Relaxed surfaces of Hf4TaRu5 (P4/mmm)

Miller indices refer to the conventional cell with roughly a = 3.2 Å, c = 16.1 Å. A slab's termination, or an adsorbate's site, needn't be the most stable one. Unless it was free, the lattice is the bulk crystal's, which may come from another functional.

A (105) slab with OH added as an adsorbate (1 H, 32 Hf, 1 O, 40 Ru and 8 Ta atoms), relaxed in RPBE with the first 40 atoms held:
82
Lattice="6.5042 0 0 0 22.993 0 0 0 22.0116" pbc="T T F"
Hf 0 11.506 6.239
Hf 3.252 11.506 6.239
Hf 0 16.121 6.228
Hf 3.252 16.121 6.228
Hf 0 2.271 6.299
Hf 3.252 2.271 6.299
Hf 0 6.877 6.275
Hf 3.252 6.877 6.275
Ru 1.626 4.546 6.441
Ru 4.878 4.546 6.441
Ru 1.626 9.207 6.414
Ru 4.878 9.207 6.414
Ru 1.626 13.879 6.419
Ru 4.878 13.879 6.419
Ta 0 20.697 6.41
Ta 3.252 20.697 6.41
Ru 1.626 22.793 6.502
Ru 4.878 22.793 6.502
Ru 1.626 18.461 6.564
Ru 4.878 18.461 6.564
Hf 0 9.199 8.546
Hf 3.252 9.199 8.546
Ru 1.626 11.527 8.548
Ru 4.878 11.527 8.548
Hf 0 13.82 8.522
Hf 3.252 13.82 8.522
Ru 1.626 2.264 8.592
Ru 4.878 2.264 8.592
Hf 0 4.585 8.587
Hf 3.252 4.585 8.587
Ru 1.626 6.893 8.574
Ru 4.878 6.893 8.574
Ru 1.626 16.158 8.632
Ru 4.878 16.158 8.632
Ta 0 18.377 8.594
Ta 3.252 18.377 8.594
Ru 1.626 20.622 8.632
Ru 4.878 20.622 8.632
Hf 0 22.984 8.647
Hf 3.252 22.984 8.647
Ru 1.626 4.6 10.935
Ru 4.878 4.6 10.935
Hf 0 6.909 10.925
Hf 3.252 6.912 10.924
Ru 1.622 9.227 10.914
Ru 4.882 9.227 10.914
Hf 3.252 11.497 10.855
Hf 0 11.557 10.892
Ru 1.637 13.871 10.86
Ru 4.868 13.871 10.86
Ta 0 16.051 10.937
Ta 3.252 16.117 10.904
Ru 1.622 18.332 10.878
Ru 4.882 18.332 10.878
Hf 0 2.295 10.967
Hf 3.252 2.296 10.968
Hf 0 20.668 10.988
Hf 3.252 20.665 10.988
Ru 1.626 22.963 10.962
Ru 4.878 22.963 10.962
Ru 1.639 16.035 12.935
Ru 4.865 16.035 12.935
Ru 1.629 11.662 13.001
Ru 4.875 11.662 13.001
Ta 3.252 13.788 13.01
Ru 1.626 2.289 13.096
Ru 4.878 2.289 13.096
Ru 1.626 6.941 13.072
Ru 4.879 6.941 13.072
Ru 1.624 20.618 13.095
Ru 4.88 20.618 13.095
Hf 0 4.617 13.235
Hf 3.252 4.621 13.233
Hf 0 9.226 13.196
Hf 3.252 9.212 13.202
Hf 0 18.364 13.257
Hf 3.252 18.388 13.275
Hf 0 22.987 13.274
Hf 3.252 22.982 13.272
Ta 0 13.786 13.481
O 0 13.839 15.387
H 0 13.124 16.039

A (110) slab (20 Hf, 25 Ru and 5 Ta atoms), relaxed in r2SCAN:
50
Lattice="4.5459 0 0 0 16.0642 0 0 0 24.0917" pbc="T T F"
Hf 0 3.169 7.415
Hf 0 6.411 7.429
Hf 0 9.653 7.429
Hf 0 12.895 7.415
Ta 0 0 7.592
Ru 2.273 4.775 7.634
Ru 2.273 8.032 7.624
Ru 2.273 11.289 7.634
Ru 2.273 1.497 7.731
Ru 2.273 14.567 7.731
Hf 2.273 3.218 9.739
Hf 2.273 6.423 9.723
Hf 2.273 9.642 9.723
Hf 2.273 12.847 9.739
Ta 2.273 0 9.77
Ru 0 1.533 9.816
Ru 0 4.784 9.762
Ru 0 8.032 9.759
Ru 0 11.28 9.762
Ru 0 14.531 9.816
Ta 0 0 12.046
Ru 2.273 1.532 12.046
Hf 0 3.226 12.046
Ru 2.273 4.797 12.046
Hf 0 6.428 12.046
Ru 2.273 8.032 12.046
Hf 0 9.636 12.046
Ru 2.273 11.267 12.046
Hf 0 12.838 12.046
Ru 2.273 14.532 12.046
Ta 2.273 0 14.322
Ru 0 1.533 14.275
Ru 0 4.784 14.329
Ru 0 8.032 14.332
Ru 0 11.28 14.329
Ru 0 14.531 14.275
Hf 2.273 3.218 14.353
Hf 2.273 6.423 14.369
Hf 2.273 9.642 14.369
Hf 2.273 12.847 14.353
Ru 2.273 1.497 16.361
Ru 2.273 14.567 16.361
Ta 0 0 16.5
Ru 2.273 4.775 16.457
Ru 2.273 8.032 16.468
Ru 2.273 11.289 16.457
Hf 0 3.169 16.677
Hf 0 6.411 16.663
Hf 0 9.653 16.663
Hf 0 12.895 16.677

A (105) slab (20 Hf, 25 Ru and 5 Ta atoms), relaxed in r2SCAN:
50
Lattice="3.2144 0 0 0 22.7237 0 0 0 24.1899" pbc="T T F"
Hf 0 2.233 7.493
Hf 0 6.798 7.476
Hf 0 11.378 7.463
Hf 0 15.917 7.464
Ta 0 20.441 7.615
Ru 1.607 4.486 7.673
Ru 1.607 9.095 7.66
Ru 1.607 13.703 7.697
Ru 1.607 22.521 7.739
Ru 1.607 18.226 7.822
Hf 0 9.085 9.75
Ru 1.607 2.237 9.812
Hf 0 4.525 9.777
Ru 1.607 6.808 9.796
Ru 1.607 11.386 9.796
Hf 0 13.645 9.765
Ta 0 18.161 9.812
Hf 0 22.715 9.84
Ru 1.607 15.951 9.888
Ru 1.607 20.376 9.863
Hf 0 11.365 12.039
Hf 0 2.273 12.116
Ru 1.607 4.541 12.095
Hf 0 6.81 12.074
Ru 1.607 9.111 12.071
Ru 1.607 13.701 12.119
Ta 0 15.903 12.095
Ru 1.607 18.106 12.071
Ru 1.607 22.696 12.118
Hf 0 20.442 12.151
Ru 1.607 11.43 14.327
Ru 1.607 15.856 14.302
Ru 1.607 2.275 14.394
Hf 0 4.558 14.413
Ru 1.607 6.845 14.378
Hf 0 9.092 14.35
Ta 0 13.645 14.378
Hf 0 18.161 14.425
Ru 1.607 20.421 14.394
Hf 0 22.721 14.44
Ru 1.607 13.58 16.368
Ru 1.607 4.597 16.517
Ru 1.607 9.285 16.451
Ru 1.607 18.103 16.493
Ru 1.607 22.711 16.53
Ta 0 11.365 16.575
Hf 0 2.284 16.714
Hf 0 6.85 16.697
Hf 0 15.89 16.725
Hf 0 20.428 16.727

A (001) slab (4 Hf, 5 Ru and 1 Ta atoms), relaxed in r2SCAN with the first 4 atoms held:
10
Lattice="3.2144 0 0 0 3.2144 0 0 0 29.4088" pbc="T T F"
Hf 0 0 12.226
Ru 1.607 1.607 13.821
Hf 0 0 15.452
Ru 1.607 1.607 17.068
Ru 1.607 1.607 7.764
Ta 0 0 8.967
Ru 1.607 1.607 10.636
Hf 0 0 18.684
Ru 1.607 1.607 20.37
Hf 0 0 21.864

A (111) slab (40 Hf, 50 Ru and 10 Ta atoms), relaxed in r2SCAN:
100
Lattice="4.5459 0 0 0 32.4483 0 0 0 26.2526" pbc="T T F"
Ta 0 0.09 7.813
Hf 0 3.187 7.91
Ru 2.273 1.402 8.018
Ru 0 17.771 8.048
Hf 2.273 19.388 8.003
Ru 2.273 4.694 8.337
Hf 0 6.359 8.338
Ru 0 20.985 8.326
Hf 2.273 22.607 8.337
Ru 2.273 7.931 8.742
Hf 0 9.566 8.762
Ru 0 24.181 8.751
Hf 2.273 25.805 8.772
Ru 2.273 11.157 9.176
Hf 0 12.775 9.185
Ru 0 27.411 9.203
Hf 2.273 28.991 9.208
Ru 2.273 14.416 9.712
Ta 0 15.929 9.711
Ru 0 30.675 9.678
Ta 2.273 32.092 9.781
Ru 2.273 17.433 10.041
Ru 0 1.21 10.064
Hf 2.273 2.864 10.225
Hf 0 19.091 10.194
Ru 0 4.413 10.445
Ru 2.273 20.671 10.429
Hf 2.273 6.042 10.617
Hf 0 22.288 10.614
Ru 0 7.631 10.86
Ru 2.273 23.873 10.869
Hf 2.273 9.229 11.031
Hf 0 25.465 11.049
Ru 0 10.845 11.283
Ru 2.273 27.08 11.307
Hf 2.273 12.402 11.461
Hf 0 28.615 11.513
Ru 0 14.043 11.781
Ru 2.273 30.261 11.822
Ta 2.273 15.558 11.938
Ta 0 31.789 12.055
Ru 0 17.075 12.206
Ru 2.273 0.859 12.263
Hf 2.273 18.754 12.444
Hf 0 2.548 12.519
Ru 2.273 4.107 12.711
Ru 0 20.335 12.689
Hf 0 5.727 12.92
Hf 2.273 21.948 12.91
Ru 2.273 7.316 13.126
Ru 0 23.54 13.126
Hf 0 8.905 13.333
Hf 2.273 25.133 13.343
Ru 2.273 10.525 13.542
Ru 0 26.745 13.563
Hf 0 12.084 13.734
Hf 2.273 28.326 13.808
Ru 2.273 13.773 13.99
Ru 0 30.006 14.046
Ta 0 15.291 14.198
Ta 2.273 31.522 14.314
Ru 2.273 16.819 14.431
Ru 0 0.589 14.472
Hf 0 18.466 14.739
Hf 2.273 2.23 14.791
Ru 2.273 20 14.946
Ru 0 3.787 14.97
Hf 2.273 5.403 15.221
Hf 0 21.615 15.204
Ru 0 7.001 15.393
Ru 2.273 23.207 15.384
Hf 2.273 8.59 15.636
Hf 0 24.792 15.638
Ru 0 10.219 15.808
Ru 2.273 26.409 15.824
Hf 2.273 11.768 16.027
Hf 0 27.989 16.058
Ru 0 13.422 16.189
Ru 2.273 29.647 16.211
Ru 2.273 0.216 16.54
Ta 2.273 14.989 16.472
Ta 0 31.152 16.542
Ru 0 16.406 16.574
Hf 2.273 18.09 17.044
Ru 0 19.669 17.05
Hf 0 1.857 17.068
Ru 2.273 3.475 17.076
Hf 0 5.066 17.491
Ru 2.273 6.701 17.511
Hf 2.273 21.275 17.481
Ru 0 22.899 17.502
Hf 0 8.273 17.914
Ru 2.273 9.938 17.916
Hf 2.273 24.473 17.916
Ru 0 26.095 17.926
Ru 2.273 13.23 18.234
Hf 2.273 27.692 18.249
Ru 0 29.309 18.205
Hf 0 11.445 18.343
Ta 0 14.542 18.439

A (215) slab (32 Hf, 40 Ru and 8 Ta atoms), relaxed in r2SCAN:
80
Lattice="7.1876 0 0 0 17.5988 0 0 0 24.2432" pbc="T T F"
Hf 5.716 4.626 7.613
Hf 2.832 8.17 7.588
Hf 7.15 11.708 7.603
Hf 4.286 15.249 7.607
Ru 0.78 6.476 7.742
Ru 5.099 10.028 7.736
Ru 2.228 13.576 7.743
Ta 1.401 1.172 7.773
Ru 6.533 17.237 7.794
Ru 3.635 2.848 7.855
Hf 2.823 5.226 8.715
Hf 7.138 8.756 8.721
Hf 4.261 12.291 8.741
Hf 1.383 15.808 8.725
Ta 5.696 1.737 8.805
Ru 4.945 6.924 8.837
Ru 2.069 10.483 8.84
Ru 3.478 0 8.898
Ru 6.371 14.042 8.856
Ru 0.599 3.374 8.966
Hf 0.016 5.883 10.115
Ru 2.176 7.612 10.141
Hf 4.329 9.398 10.117
Ru 6.484 11.158 10.146
Hf 1.45 12.927 10.13
Hf 5.758 16.437 10.148
Ru 0.733 0.663 10.201
Ta 2.901 2.372 10.155
Ru 5.054 4.084 10.198
Ru 3.598 14.705 10.154
Ru 5.044 1.268 11.447
Hf 4.312 6.454 11.401
Hf 1.435 9.969 11.421
Hf 5.74 13.49 11.435
Ta 7.182 2.936 11.458
Ru 2.169 4.626 11.475
Ru 6.478 8.196 11.461
Ru 3.6 11.739 11.462
Ru 0.723 15.288 11.463
Hf 2.861 17.006 11.454
Hf 0.001 0.005 12.842
Ru 2.143 1.832 12.768
Ta 4.318 3.522 12.786
Ru 6.456 5.19 12.796
Hf 1.452 7.051 12.79
Ru 3.59 8.769 12.78
Hf 5.76 10.567 12.808
Ru 0.712 12.318 12.781
Hf 2.878 14.088 12.822
Ru 5.022 15.861 12.782
Ru 6.446 2.374 14.045
Ru 3.579 5.795 14.042
Hf 4.297 0.575 14.129
Ta 1.412 4.086 14.088
Hf 5.743 7.62 14.095
Ru 0.715 9.352 14.089
Hf 2.863 11.13 14.113
Ru 5.016 12.899 14.097
Hf 7.171 14.659 14.126
Ru 2.137 16.445 14.102
Ru 3.714 3.085 15.277
Ru 0.834 6.459 15.346
Ta 5.804 4.721 15.438
Ru 5.129 10.015 15.388
Ru 2.244 13.574 15.404
Ru 6.555 17.133 15.406
Hf 1.49 1.233 15.528
Hf 2.929 8.249 15.519
Hf 0.052 11.766 15.502
Hf 4.362 15.301 15.522
Ru 0.678 3.61 16.389
Ru 4.967 6.82 16.449
Ta 2.912 5.286 16.471
Ru 2.084 10.481 16.5
Ru 6.401 14.029 16.507
Ru 3.533 17.581 16.502
Hf 5.784 1.832 16.63
Hf 0.026 8.808 16.636
Hf 4.35 12.349 16.64
Hf 1.48 15.887 16.655

A (1 1 10) slab (32 Hf, 40 Ru and 8 Ta atoms), relaxed in r2SCAN:
80
Lattice="4.5459 0 0 0 27.833 0 0 0 24.2989" pbc="T T F"
Hf 0 7.317 7.574
Hf 0 12.985 7.554
Hf 0 18.626 7.648
Hf 0 1.691 7.667
Ru 0 10.329 7.691
Ru 0 4.651 7.75
Ru 0 15.978 7.764
Ta 0 24.008 7.868
Ru 0 26.788 7.871
Ru 0 21.395 7.96
Hf 2.273 5.451 8.734
Hf 2.273 11.087 8.673
Hf 2.273 16.698 8.736
Ru 2.273 8.213 8.795
Ru 2.273 13.852 8.82
Hf 2.273 27.69 8.829
Ru 2.273 2.596 8.878
Ta 2.273 22.185 8.874
Ru 2.273 24.784 8.954
Ru 2.273 19.425 9.058
Ru 0 6.491 10.126
Hf 0 9.29 10.055
Ru 0 12.114 10.101
Hf 0 14.892 10.087
Ru 0 0.902 10.218
Hf 0 3.694 10.153
Ru 0 17.692 10.246
Ta 0 20.421 10.236
Ru 0 23.156 10.285
Hf 0 25.978 10.282
Hf 2.273 13.002 11.35
Hf 2.273 7.401 11.378
Ru 2.273 10.241 11.389
Hf 2.273 1.831 11.488
Ru 2.273 4.636 11.469
Ru 2.273 15.855 11.509
Ta 2.273 18.545 11.49
Ru 2.273 21.285 11.526
Hf 2.273 24.1 11.591
Ru 2.273 26.878 11.567
Ru 0 8.371 12.732
Hf 0 11.148 12.708
Ru 0 2.779 12.83
Hf 0 5.585 12.811
Ru 0 13.963 12.772
Ta 0 16.704 12.809
Ru 0 19.393 12.79
Hf 0 0.014 12.921
Hf 0 22.247 12.949
Ru 0 25.008 12.91
Hf 2.273 9.27 14.017
Ru 2.273 12.093 14.013
Hf 2.273 3.722 14.146
Ru 2.273 6.514 14.081
Ta 2.273 14.828 14.063
Ru 2.273 17.556 14.053
Ru 2.273 0.924 14.172
Hf 2.273 20.357 14.212
Ru 2.273 23.135 14.198
Hf 2.273 25.959 14.244
Ru 0 15.824 15.241
Ru 0 10.465 15.345
Ru 0 4.819 15.421
Ta 0 13.063 15.425
Hf 0 7.559 15.469
Ru 0 21.396 15.479
Ru 0 27.035 15.504
Hf 0 1.965 15.565
Hf 0 18.551 15.563
Hf 0 24.162 15.626
Ru 2.273 13.853 16.339
Ru 2.273 8.461 16.428
Ta 2.273 11.241 16.431
Ru 2.273 2.765 16.549
Ru 2.273 19.271 16.535
Hf 2.273 5.725 16.632
Ru 2.273 24.92 16.608
Hf 2.273 0.098 16.725
Hf 2.273 16.623 16.651
Hf 2.273 22.263 16.745
